Relaxed structures: P63/mmc Er(10-11) on Cmcm Ca3VN3(001)

4 cells of Er(10-11) on 2 of Ca3VN3(001), with [2-1-1-3] along [1-10]; the film is strained by +1.8% and −4.6% in the plane and +1.1% along its normal. The learned potential PET-MAD placed the film on the substrate, for up to three pairs of terminations. DFT then relaxed up to 6 Å on each side of the interface, with the rest of the substrate held and the rest of the film rigid, and the same atoms of each slab alone.

The interface (Ca54Er40N54V18), relaxed in r2SCAN+rVV10:
166
Lattice="6.6825 0 0 -2.5646 13.1166 0 0 0 48" pbc="T T F"
N 2.615 1.209 6.941
V 4.241 2.006 6.894
N 4.715 3.75 6.948
Ca -0.473 5.895 6.863
N 1.333 7.768 6.941
V 2.958 8.565 6.894
N 3.433 10.308 6.948
Ca -1.755 12.453 6.863
N 5.641 0.854 7.001
Ca 0.593 2.573 6.958
Ca 2.987 5.477 6.96
N 4.358 7.412 7.001
Ca -0.689 9.132 6.958
Ca 1.704 12.035 6.96
V 1.119 4.583 9.337
N -0.28 5.736 9.34
V -0.163 11.142 9.337
N -1.562 12.294 9.34
Ca 5.797 0.731 9.402
Ca 2.461 1.125 9.374
N 0.662 2.843 9.38
Ca 4.768 3.931 9.374
N 2.737 5.366 9.379
Ca 4.515 7.289 9.402
Ca 1.178 7.684 9.374
N -0.62 9.401 9.38
Ca 3.486 10.489 9.374
N 1.455 11.924 9.379
N 5.67 0.833 11.859
N 2.647 1.195 11.859
V 4.271 1.986 11.859
Ca 0.625 2.636 11.859
N 4.736 3.732 11.859
Ca 2.934 5.439 11.859
Ca -0.419 5.847 11.859
N 4.388 7.391 11.859
N 1.364 7.753 11.859
V 2.989 8.544 11.859
Ca -0.657 9.194 11.859
N 3.453 10.29 11.859
Ca 1.651 11.997 11.859
Ca -1.701 12.406 11.859
Ca 5.819 0.711 14.383
Ca 2.467 1.12 14.383
N 0.665 2.827 14.383
Ca 4.775 3.923 14.383
V 1.129 4.573 14.383
N 2.754 5.364 14.383
N -0.27 5.725 14.383
Ca 4.537 7.269 14.383
Ca 1.184 7.678 14.383
N -0.618 9.385 14.383
Ca 3.492 10.481 14.383
V -0.153 11.131 14.383
N 1.471 11.922 14.383
N -1.553 12.283 14.383
N 5.67 0.833 16.906
N 2.647 1.195 16.906
V 4.271 1.986 16.906
Ca 0.625 2.636 16.906
N 4.736 3.732 16.906
Ca 2.934 5.439 16.906
Ca -0.419 5.847 16.906
N 4.388 7.391 16.906
N 1.364 7.753 16.906
V 2.989 8.544 16.906
Ca -0.657 9.194 16.906
N 3.453 10.29 16.906
Ca 1.651 11.997 16.906
Ca -1.701 12.406 16.906
Ca 5.819 0.711 19.429
Ca 2.467 1.12 19.429
N 0.665 2.827 19.429
Ca 4.775 3.923 19.429
V 1.129 4.573 19.429
N 2.754 5.364 19.429
N -0.27 5.725 19.429
Ca 4.537 7.269 19.429
Ca 1.184 7.678 19.429
N -0.618 9.385 19.429
Ca 3.492 10.481 19.429
V -0.153 11.131 19.429
N 1.471 11.922 19.429
N -1.553 12.283 19.429
N 5.67 0.833 21.952
N 2.647 1.195 21.952
V 4.271 1.986 21.952
Ca 0.625 2.636 21.952
N 4.736 3.732 21.952
Ca 2.934 5.439 21.952
Ca -0.419 5.847 21.952
N 4.388 7.391 21.952
N 1.364 7.753 21.952
V 2.989 8.544 21.952
Ca -0.657 9.194 21.952
N 3.453 10.29 21.952
Ca 1.651 11.997 21.952
Ca -1.701 12.406 21.952
Ca 2.493 1.09 24.442
Ca 5.845 0.738 24.459
N 0.694 2.809 24.493
Ca 4.748 3.937 24.462
V 1.127 4.568 24.464
N 2.741 5.385 24.474
N -0.277 5.716 24.494
Ca 4.557 7.302 24.471
Ca 1.211 7.657 24.456
N -0.593 9.366 24.491
Ca 3.484 10.484 24.462
V -0.145 11.121 24.454
N 1.474 11.933 24.475
N -1.546 12.27 24.474
Ca 0.739 2.628 26.94
Ca 2.877 5.544 26.916
Ca -0.539 9.188 26.936
Ca 1.64 12.056 26.911
N 2.712 1.087 27.043
V 4.296 2.003 26.997
Ca -0.435 5.815 26.995
V 3.009 8.587 27.04
Ca -1.72 12.376 26.964
N 5.729 0.891 27.122
N 4.643 3.78 27.09
N 4.429 7.438 27.129
N 1.43 7.673 27.093
N 3.46 10.362 27.112
Er 2.608 0.938 29.337
Er 4.266 3.901 29.391
Er 3.258 10.594 29.394
Er 4.776 7.395 29.514
Er 1.438 7.686 29.543
Er 5.955 1.009 29.648
Er -0.135 10.734 30.075
Er 0.804 4.268 30.169
Er 2.983 5.607 32.177
Er 3.765 8.889 32.199
Er 1.934 2.164 32.316
Er -1.8 12.142 32.263
Er 1.615 12.74 32.373
Er 5.239 2.982 32.526
Er -0.411 6.34 32.529
Er 0.522 9.489 32.769
Er -0.14 0.952 34.887
Er 0.889 4.231 34.887
Er 1.919 7.51 34.887
Er 2.948 10.789 34.887
Er 3.228 1.806 35.303
Er 4.258 5.085 35.303
Er -1.395 8.364 35.303
Er -0.366 11.643 35.303
Er 5.576 2.991 37.741
Er -0.077 6.27 37.741
Er 0.953 9.549 37.741
Er 1.982 12.828 37.741
Er 1.247 0.558 38.174
Er 2.277 3.837 38.174
Er 3.306 7.116 38.174
Er 4.336 10.395 38.174
Er 3.621 1.765 40.442
Er 4.65 5.044 40.442
Er -1.002 8.324 40.442
Er 0.027 11.603 40.442
Er 0.317 2.547 40.853
Er 1.346 5.826 40.853
Er 2.376 9.105 40.853
Er 3.405 12.385 40.853

The strained slab of P63/mmc Er(10-11) alone (Er40), relaxed in r2SCAN+rVV10:
40
Lattice="6.6825 0 0 -2.5646 13.1166 0 0 0 25.6" pbc="T T F"
Er 3.037 0.257 7.305
Er 4.067 3.536 7.307
Er 5.096 6.815 7.304
Er -0.555 10.094 7.307
Er 6.326 1.058 7.641
Er 0.673 4.336 7.641
Er 1.702 7.615 7.642
Er 2.732 10.894 7.64
Er 2.014 2.264 9.851
Er 3.043 5.543 9.851
Er 4.074 8.822 9.851
Er -1.58 12.101 9.85
Er 5.425 3.107 10.292
Er -0.228 6.386 10.29
Er 0.803 9.665 10.292
Er 1.831 12.945 10.29
Er 0.07 1.007 12.595
Er 1.1 4.286 12.595
Er 2.129 7.565 12.595
Er 3.159 10.844 12.595
Er 3.439 1.86 13.011
Er 4.468 5.14 13.011
Er -1.185 8.419 13.011
Er -0.155 11.698 13.011
Er 5.787 3.046 15.449
Er 0.134 6.325 15.449
Er 1.163 9.604 15.449
Er 2.193 12.883 15.449
Er 1.458 0.613 15.882
Er 2.487 3.892 15.882
Er 3.517 7.171 15.882
Er 4.546 10.45 15.882
Er 3.832 1.82 18.149
Er 4.861 5.099 18.149
Er -0.792 8.379 18.149
Er 0.238 11.658 18.149
Er 0.528 2.602 18.561
Er 1.557 5.881 18.561
Er 2.587 9.16 18.561
Er 3.616 12.439 18.561
